Relaxed structures: Cc Cu2SiS3(010) on Fm-3m NaI(110)

3 cells of Cu2SiS3(010) on 4 of NaI(110), with [001] along [001]; the film is strained by +2.4% and +0.3% in the plane and −1.2% along its normal. The learned potential PET-MAD placed the film on the substrate, for up to three pairs of terminations. DFT then relaxed up to 6 Å on each side of the interface, with the rest of the substrate held and the rest of the film rigid, and the same atoms of each slab alone.

The interface (48 Cu, 32 I, 32 Na, 72 S and 24 Si atoms), relaxed in r2SCAN+rVV10:
208
Lattice="0 6.3809 0 -18.0479 0 0 0 0 51.84" pbc="T T F"
I -15.79 0.002 6.575
I -11.278 0.002 6.575
I -6.766 0.002 6.575
I -2.254 0.002 6.575
Na -15.794 3.196 6.834
Na -11.282 3.196 6.834
Na -6.771 3.196 6.834
Na -2.259 3.196 6.834
Na -18.043 0.003 8.765
Na -13.531 0.003 8.765
Na -9.019 0.003 8.765
Na -4.507 0.003 8.765
I -13.537 3.192 8.896
I -9.025 3.192 8.896
I -4.513 3.192 8.896
I -0.001 3.192 8.896
I -15.792 0 11.117
I -11.28 0 11.117
I -6.768 0 11.117
I -2.256 0 11.117
Na -15.792 3.19 11.117
Na -11.28 3.19 11.117
Na -6.768 3.19 11.117
Na -2.256 3.19 11.117
Na -13.536 0 13.373
Na -9.024 0 13.373
Na -4.512 0 13.373
Na 0 0 13.373
I -13.536 3.19 13.373
I -9.024 3.19 13.373
I -4.512 3.19 13.373
I 0 3.19 13.373
I -15.792 0 15.629
I -11.28 0 15.629
I -6.768 0 15.629
I -2.256 0 15.629
Na -15.792 3.19 15.629
Na -11.28 3.19 15.629
Na -6.768 3.19 15.629
Na -2.256 3.19 15.629
I -18.029 3.112 17.804
I -13.547 3.231 17.785
Na -8.983 6.379 17.84
Na -4.518 0.046 17.872
Na -13.58 0.051 17.86
Na -17.997 6.292 17.888
I -8.98 3.195 17.955
I -4.589 3.226 18.029
I -11.219 0.026 19.972
Na -11.405 3.229 20.002
I -2.276 6.262 20.034
Na -2.127 3.051 20.08
I -15.762 6.346 20.123
Na -15.666 3.135 20.207
I -6.756 0.131 20.334
Na -6.877 3.325 20.27
I -18.008 3.485 22.119
I -13.326 2.756 22.236
Na -9.225 0.796 22.258
Na -4.381 5.788 22.264
Na -13.451 5.951 22.256
Na -0.059 0.259 22.364
I -9.399 4.1 22.629
I -3.848 2.454 22.883
S -15.744 3.676 24.843
S -3.61 5.657 24.831
S -0.788 1.218 24.935
S -9.6 1.294 24.887
S -6.72 3.297 24.878
S -12.849 5.552 24.975
Si -2.888 1.241 25.125
Si -8.799 3.24 25.117
Cu -17.86 3.186 25.384
Cu -11.72 1.014 25.487
Cu -5.693 5.175 25.526
Si -14.766 5.242 25.787
S -9.642 4.439 26.63
S -15.747 0.482 26.681
S -3.663 2.363 26.719
Cu -14.918 2.737 26.72
Cu -3.054 4.537 26.732
Cu -8.977 0.221 26.788
Cu -5.947 2.398 26.814
Cu -11.905 4.547 26.811
S -6.69 0.217 26.949
Cu -18.018 0.264 26.853
S -0.736 4.502 26.949
S -12.677 2.39 26.959
Cu -15.06 5.63 28.452
S -9.766 1.305 28.649
Cu -2.986 1.323 28.617
Cu -8.998 3.459 28.594
Si -17.93 3.577 28.628
Si -5.862 5.681 28.644
Si -11.86 1.443 28.651
S -0.663 1.459 28.725
S -15.822 3.487 28.705
S -6.665 3.563 28.712
S -3.763 5.564 28.655
S -12.673 5.715 28.715
S -6.682 0.393 30.397
S -12.698 2.519 30.397
S -0.666 4.646 30.397
S -15.801 0.252 30.48
Cu -9.002 0.269 30.518
Si -17.897 0.367 30.487
Cu -15.018 2.396 30.518
S -3.769 2.379 30.48
Si -5.865 2.494 30.487
S -9.785 4.506 30.48
Cu -2.986 4.523 30.518
Si -11.881 4.621 30.487
Cu -12.013 1.329 32.245
S -0.692 1.292 32.175
S -6.707 3.419 32.175
Cu -18.029 3.456 32.245
S -12.723 5.546 32.175
Cu -5.997 5.583 32.245
Cu -2.991 1.331 32.347
Cu -9.007 3.458 32.347
Cu -15.023 5.585 32.347
S -9.714 1.294 32.419
S -15.73 3.421 32.419
S -3.698 5.548 32.419
S -6.775 0.25 34.114
Cu -18.028 0.268 34.074
Si -8.871 0.367 34.106
S -12.791 2.377 34.114
Cu -5.996 2.395 34.074
Si -14.887 2.494 34.106
Cu -12.012 4.522 34.074
S -0.759 4.504 34.114
Si -2.855 4.621 34.106
S -15.707 0.394 34.197
S -3.676 2.521 34.197
S -9.692 4.648 34.197
S -0.761 1.316 35.944
S -9.69 1.456 35.861
S -6.777 3.443 35.944
S -15.706 3.583 35.861
S -12.793 5.57 35.944
S -3.674 5.71 35.861
Cu -12.01 1.333 35.983
Si -2.857 1.431 35.951
Cu -18.026 3.459 35.983
Si -8.873 3.558 35.951
Cu -5.994 5.587 35.983
Si -14.889 5.684 35.951
S -15.731 0.229 37.639
S -3.7 2.356 37.639
S -9.715 4.483 37.639
Cu -9.005 0.266 37.709
Cu -15.021 2.393 37.709
Cu -2.989 4.52 37.709
Cu -18.031 0.267 37.811
Cu -5.999 2.394 37.811
Cu -12.015 4.521 37.811
S -6.706 0.23 37.883
S -12.722 2.357 37.883
S -0.69 4.484 37.883
Cu -2.988 1.332 39.538
Cu -9.004 3.459 39.538
Cu -15.02 5.586 39.538
S -9.783 1.313 39.578
Si -11.879 1.431 39.57
S -15.799 3.44 39.578
Si -17.895 3.558 39.57
S -3.767 5.567 39.578
Si -5.863 5.684 39.57
S -0.668 1.458 39.661
S -6.684 3.585 39.661
S -12.699 5.712 39.661
S -6.666 0.397 41.338
S -12.682 2.524 41.338
S -0.65 4.651 41.338
S -15.806 0.265 41.389
Si -17.908 0.385 41.433
S -3.774 2.392 41.389
Si -5.876 2.511 41.433
S -9.79 4.519 41.389
Si -11.892 4.638 41.433
Cu -8.99 0.281 41.498
Cu -15.006 2.408 41.498
Cu -2.974 4.535 41.498
S -0.694 1.322 43.107
S -6.71 3.449 43.107
S -12.726 5.576 43.107
Cu -12.007 1.389 43.26
Cu -18.023 3.516 43.26
Cu -5.991 5.643 43.26
S -9.684 1.365 43.381
Cu -3.011 1.492 43.365
S -15.7 3.492 43.381
Cu -9.027 3.619 43.365
S -3.668 5.619 43.381
Cu -15.043 5.746 43.365
Si -14.726 2.047 44.53
Cu -5.665 2.027 44.483
Cu -11.681 4.154 44.483
Si -2.694 4.174 44.53
Cu -17.697 6.281 44.483
Si -8.71 6.301 44.53
S -6.777 0.213 45.202
S -12.793 2.34 45.202
S -0.762 4.467 45.202
S -15.675 0.388 45.314
S -3.643 2.515 45.314
S -9.659 4.642 45.314

The strained slab of Cc Cu2SiS3(010) alone (48 Cu, 72 S and 24 Si atoms), relaxed in r2SCAN+rVV10:
144
Lattice="0 6.3809 0 -18.0479 0 0 0 0 33.6" pbc="T T F"
S -9.665 1.409 6.504
S -15.681 3.536 6.504
S -3.647 5.661 6.505
S -0.751 1.219 6.636
S -6.767 3.345 6.637
S -12.784 5.472 6.638
Cu -11.696 0.928 7.313
Si -2.686 0.925 7.336
Cu -17.712 3.055 7.312
Si -8.702 3.052 7.337
Si -14.719 5.179 7.337
Cu -5.679 5.18 7.313
S -15.69 0.293 8.438
Cu -8.986 0.429 8.443
S -3.658 2.417 8.438
Cu -15.003 2.556 8.443
S -9.673 4.547 8.437
Cu -2.972 4.678 8.444
Cu -17.999 0.268 8.563
Cu -5.966 2.394 8.564
Cu -11.98 4.522 8.565
S -6.692 0.214 8.727
S -12.708 2.342 8.727
S -0.677 4.469 8.727
Cu -3 1.328 10.325
Cu -9.016 3.455 10.324
Cu -15.032 5.583 10.323
S -9.778 1.295 10.439
Si -11.88 1.416 10.416
S -15.794 3.422 10.439
Si -17.896 3.543 10.416
S -3.762 5.548 10.438
Si -5.864 5.669 10.416
S -0.645 1.427 10.496
S -6.661 3.553 10.496
S -12.677 5.681 10.496
S -6.676 0.362 12.173
S -12.691 2.489 12.173
S -0.66 4.616 12.173
S -15.795 0.222 12.256
Cu -8.996 0.239 12.294
Si -17.891 0.337 12.263
S -3.763 2.349 12.256
Cu -15.012 2.366 12.294
Si -5.859 2.464 12.263
S -9.779 4.476 12.256
Cu -2.98 4.493 12.294
Si -11.875 4.591 12.263
Cu -12.006 1.299 14.021
S -0.685 1.262 13.951
Cu -18.022 3.426 14.021
S -6.701 3.389 13.951
S -12.717 5.516 13.951
Cu -5.99 5.553 14.021
Cu -2.984 1.3 14.123
Cu -9.001 3.428 14.123
Cu -15.017 5.554 14.123
S -9.708 1.263 14.195
S -15.724 3.39 14.195
S -3.692 5.517 14.195
Cu -18.022 0.238 15.85
Cu -5.99 2.365 15.85
Cu -12.006 4.492 15.85
S -6.769 0.219 15.889
Si -8.865 0.337 15.882
S -12.785 2.346 15.889
Si -14.881 2.464 15.882
S -0.753 4.473 15.889
Si -2.849 4.59 15.882
S -15.701 0.364 15.973
S -3.669 2.491 15.973
S -9.685 4.618 15.973
S -9.684 1.426 17.637
S -15.7 3.553 17.637
S -3.668 5.679 17.637
S -0.755 1.285 17.72
Si -2.851 1.4 17.727
S -6.771 3.412 17.72
Si -8.867 3.527 17.727
S -12.787 5.539 17.72
Si -14.883 5.654 17.727
Cu -12.004 1.302 17.759
Cu -18.02 3.429 17.759
Cu -5.988 5.556 17.759
S -15.725 0.198 19.415
S -3.693 2.325 19.415
S -9.709 4.452 19.415
Cu -8.998 0.235 19.485
Cu -15.014 2.362 19.485
Cu -2.982 4.489 19.485
Cu -18.024 0.237 19.587
Cu -5.992 2.364 19.587
Cu -12.008 4.491 19.587
S -6.7 0.2 19.659
S -12.716 2.327 19.659
S -0.684 4.454 19.659
Cu -2.982 1.301 21.314
Si -11.873 1.4 21.346
Cu -8.998 3.428 21.314
Si -17.889 3.527 21.346
Cu -15.014 5.555 21.314
Si -5.857 5.654 21.346
S -9.777 1.283 21.354
S -0.661 1.427 21.437
S -15.793 3.41 21.354
S -6.677 3.554 21.437
S -3.761 5.537 21.354
S -12.693 5.681 21.437
S -6.66 0.367 23.114
S -12.676 2.494 23.114
S -0.644 4.621 23.114
S -15.799 0.234 23.165
Si -17.901 0.354 23.209
S -3.767 2.361 23.165
Si -5.87 2.481 23.209
S -9.783 4.488 23.165
Si -11.885 4.608 23.209
Cu -8.984 0.251 23.274
Cu -15 2.378 23.274
Cu -2.968 4.505 23.274
S -0.687 1.291 24.883
S -6.703 3.418 24.883
S -12.719 5.545 24.883
Cu -12.001 1.358 25.036
Cu -18.017 3.485 25.036
Cu -5.985 5.612 25.036
Cu -3.005 1.462 25.141
Cu -9.021 3.589 25.141
Cu -15.037 5.716 25.141
S -9.678 1.335 25.157
S -15.694 3.462 25.157
S -3.662 5.589 25.157
Si -14.72 2.017 26.306
Cu -5.659 1.997 26.259
Cu -11.675 4.124 26.259
Si -2.688 4.144 26.306
Cu -17.691 6.251 26.259
Si -8.704 6.271 26.306
S -6.771 0.182 26.978
S -12.787 2.309 26.978
S -0.755 4.436 26.978
S -15.668 0.357 27.09
S -3.637 2.485 27.09
S -9.653 4.611 27.09
